Relaxed point defects in SeAl2O6 (P42/mnm)

Each is one defect in a periodic cell, named by the atoms that it adds and removes. Nearby atoms may have rearranged, and its site needn't be the most stable one. Unless it was free, the lattice is the bulk crystal's, which may come from another functional.

One interstitial F atom (Al20FO60Se10, charge -1), loosely relaxed in r2SCAN:
91
Lattice="0 4.3522 8.4404 8.7044 -4.3522 0 4.3522 8.7044 0" pbc="T T T"
O 3.03 -1.23 0.018
O 3.038 3.074 0.001
O 4.91 7.562 1.226
O 5.194 -0.852 1.339
O 9.536 -0.843 1.336
O 3.785 1 1.276
O 5.179 3.499 1.344
O 9.53 3.518 1.349
O 3.527 5.18 1.339
O 7.885 5.186 1.334
Al 6.552 -2.182 1.387
O 7.892 0.83 1.361
Al 2.128 2.033 1.439
Al 6.536 2.166 1.373
Al 10.9 2.188 1.378
O 12.277 5.178 1.352
Al 6.516 6.523 1.379
F 1.933 0.25 2.07
Al 4.34 0.007 2.806
Al 8.736 -0.006 2.836
O 10.047 1.373 2.842
O 7.364 3.009 2.845
Al 4.335 4.332 2.807
Al 8.71 4.357 2.815
O 10.044 5.71 2.844
Al 4.494 8.723 2.782
O 7.37 -1.34 2.862
O 5.704 1.353 2.863
O 3.001 2.968 2.854
O 5.691 5.696 2.858
O 7.486 7.21 2.872
O 3.034 7.352 2.867
O 0.968 1.762 3.084
O 3.393 0.87 4.19
O 7.809 0.903 4.214
Se 6.53 2.18 4.206
O 5.245 3.473 4.206
O 9.604 3.48 4.209
O 3.455 5.217 4.21
O 7.806 5.183 4.231
O 12.092 5.174 4.226
Se 2.189 6.545 4.209
Se 6.562 6.502 4.208
Se 10.888 6.519 4.208
O 5.298 7.847 4.205
O 9.61 7.842 4.209
Se 2.115 2.263 4.262
O 0.981 3.68 4.311
Al 8.693 0.057 5.621
O 5.681 1.36 5.561
O 10.038 1.414 5.593
O 3.037 3.003 5.604
O 7.363 2.997 5.574
Al 8.718 4.333 5.609
Al 4.361 4.36 5.596
O 5.705 5.703 5.56
O 10.024 5.713 5.565
O 3.043 7.345 5.569
O 7.386 7.341 5.564
O 11.725 7.349 5.557
Al 4.354 8.713 5.596
Al 8.686 8.724 5.581
O 5.667 10.098 5.613
Al 6.528 2.172 7.039
Al 6.56 6.532 7.024
Al 10.853 6.522 7.018
O 9.505 7.873 7.048
O 7.867 0.843 7.071
O 0.792 3.496 7.054
O 5.182 3.502 7.063
O 9.543 3.514 7.079
O 3.568 5.205 7.066
O 7.905 5.183 7.065
Al 2.195 6.533 7.052
O 5.171 7.846 7.06
O 3.521 9.536 7.076
O 7.89 9.562 7.074
Al 6.527 10.887 7.066
O 7.414 3.067 8.429
Se 4.411 4.378 8.42
Se 8.719 4.35 8.437
O 1.292 5.595 8.401
O 5.755 5.601 8.379
O 9.994 5.639 8.431
O 7.421 7.424 8.424
O 11.645 7.463 8.37
Se 13.018 8.644 8.41
Se 4.342 8.679 8.425
Se 8.71 8.704 8.423
O 5.688 9.915 8.412
O 10.017 9.979 8.433

One interstitial F atom (Al20FO60Se10, charge +1), loosely relaxed in r2SCAN:
91
Lattice="0 4.3522 8.4404 8.7044 -4.3522 0 4.3522 8.7044 0" pbc="T T T"
O 3.142 -1.347 0
Se 4.385 4.402 0.003
O 5.567 8.482 0.83
O 5.191 -0.783 1.348
O 9.543 -0.804 1.336
O 7.862 0.836 1.334
O 3.483 0.854 1.336
O 9.572 3.529 1.337
O 12.192 5.141 1.298
Al 6.506 -2.151 1.375
Al 10.844 2.142 1.414
Al 6.527 2.194 1.386
Al 2.228 2.275 1.402
O 5.217 3.578 1.354
O 7.906 5.142 1.356
O 3.532 5.214 1.364
Al 6.624 6.413 1.442
O 5.139 7.52 1.761
O 7.366 -1.345 2.831
Al 4.343 0.022 2.82
Al 8.688 0.01 2.795
O 1.344 1.373 2.832
O 5.679 1.376 2.848
Al 8.724 4.345 2.831
Al 4.369 4.375 2.838
O 10.055 5.71 2.847
O 10.034 1.347 2.866
O 3.028 3.037 2.868
O 7.359 3.018 2.856
O 5.77 5.622 2.924
O 7.414 7.332 2.876
O 2.965 7.385 2.866
Al 4.328 8.727 2.891
O 3.45 0.898 4.211
O 7.802 0.902 4.186
Se 2.18 2.195 4.211
Se 6.511 2.201 4.207
Se 10.872 2.198 4.208
O 0.894 3.484 4.176
O 5.226 3.471 4.23
O 9.586 3.469 4.217
O 7.838 5.246 4.228
O 3.467 5.277 4.211
O 12.177 5.277 4.223
Se 6.552 6.532 4.24
Se 10.875 6.556 4.199
O 9.609 7.848 4.203
O 5.27 7.841 4.262
Al 8.717 0.029 5.513
O 10.044 5.706 5.54
O 3.039 7.414 5.531
O 5.681 1.369 5.565
O 10.065 1.392 5.577
O 3.001 3.039 5.568
O 7.352 3.02 5.566
Al 4.338 4.394 5.604
Al 8.689 4.368 5.596
O 5.701 5.718 5.592
O 7.388 7.36 5.586
O 11.705 7.376 5.559
Al 4.389 8.745 5.617
Al 8.711 8.716 5.599
O 5.701 10.091 5.575
O 7.815 0.896 7.003
Al 6.457 2.26 7.02
O 0.768 3.587 6.983
O 9.56 3.593 7.046
Al 10.844 6.477 6.996
Al 6.528 6.551 7.048
Al 2.274 6.678 6.98
Al 6.544 10.917 7.041
O 5.174 3.583 7.069
O 3.468 5.198 7.094
O 7.858 5.192 7.077
O 5.215 7.926 7.089
O 9.571 7.886 7.07
O 7.876 9.524 7.076
O 3.538 9.566 7.076
F 1.323 5.99 8.316
Se 12.812 8.67 8.268
O 7.428 3.059 8.416
Se 4.342 4.379 8.437
Se 8.696 4.373 8.417
O 5.613 5.682 8.436
O 9.987 5.657 8.429
O 7.441 7.413 8.434
O 11.767 7.355 8.421
O 3.119 7.479 8.434
Se 8.72 8.693 8.421
O 9.993 10.014 8.417
O 5.652 10.059 8.438

One interstitial F atom (Al20FO60Se10, atomic moments summing to 0.9 μB), loosely relaxed in r2SCAN:
91
Lattice="0 4.3522 8.4404 8.7044 -4.3522 0 4.3522 8.7044 0" pbc="T T T"
Se 4.391 4.409 -0.001
O 5.649 8.485 0.946
O 5.206 -0.794 1.346
O 9.543 -0.814 1.341
O 7.858 0.824 1.333
O 3.526 0.867 1.336
O 9.552 3.532 1.342
Al 6.532 -2.183 1.396
Al 6.531 2.195 1.38
Al 10.853 2.163 1.401
Al 2.239 2.263 1.404
O 5.221 3.58 1.351
O 3.535 5.217 1.363
O 7.894 5.159 1.354
Al 6.599 6.449 1.431
O 12.133 5.164 1.461
O 5.09 7.487 1.783
Al 4.354 0.017 2.818
Al 8.687 0.006 2.797
O 1.357 1.38 2.848
O 5.685 1.376 2.84
O 7.357 3.023 2.847
Al 4.37 4.378 2.833
Al 8.712 4.354 2.831
O 7.344 -1.323 2.856
O 10.033 1.344 2.855
O 3.034 3.042 2.861
O 5.786 5.602 2.927
O 10.017 5.73 2.873
O 7.402 7.343 2.868
O 2.951 7.376 2.882
Al 4.312 8.739 2.877
O 3.454 0.898 4.201
O 7.805 0.911 4.176
Se 2.184 2.195 4.208
Se 6.511 2.203 4.2
Se 10.867 2.192 4.206
O 0.895 3.488 4.174
O 5.226 3.473 4.216
O 9.577 3.469 4.218
O 3.471 5.273 4.21
O 7.838 5.255 4.233
O 12.17 5.275 4.237
Se 6.545 6.535 4.234
Se 10.865 6.554 4.208
O 9.596 7.852 4.214
O 5.264 7.837 4.261
Al 8.709 0.021 5.524
O 5.652 1.39 5.542
O 7.336 3.04 5.549
O 3.04 7.413 5.531
O 10.072 1.388 5.576
O 3.018 3.031 5.558
Al 4.35 4.385 5.6
Al 8.69 4.366 5.597
O 5.702 5.717 5.591
O 10.036 5.705 5.558
O 7.381 7.365 5.583
O 11.694 7.367 5.551
Al 4.388 8.747 5.614
Al 8.7 8.725 5.597
O 5.716 10.077 5.564
O 7.743 0.867 6.873
O 0.794 3.545 6.94
Al 6.479 2.228 7.006
O 9.559 3.575 7.045
Al 10.848 6.495 7.009
Al 6.532 6.551 7.045
Al 2.288 6.672 6.98
Al 6.517 10.948 7.031
O 5.197 3.576 7.065
O 3.494 5.198 7.085
O 7.856 5.182 7.076
O 5.218 7.928 7.083
O 9.549 7.887 7.065
O 7.868 9.534 7.074
O 3.54 9.567 7.073
F 1.399 5.986 8.335
Se 12.822 8.707 8.263
O 3.166 3.002 8.424
O 7.443 3.033 8.414
Se 4.36 4.369 8.433
Se 8.697 4.358 8.418
O 9.979 5.644 8.431
O 5.628 5.679 8.43
O 7.438 7.415 8.431
O 11.729 7.359 8.41
O 3.132 7.491 8.433
Se 8.715 8.707 8.419
O 9.995 10.008 8.418
O 5.656 10.059 8.434
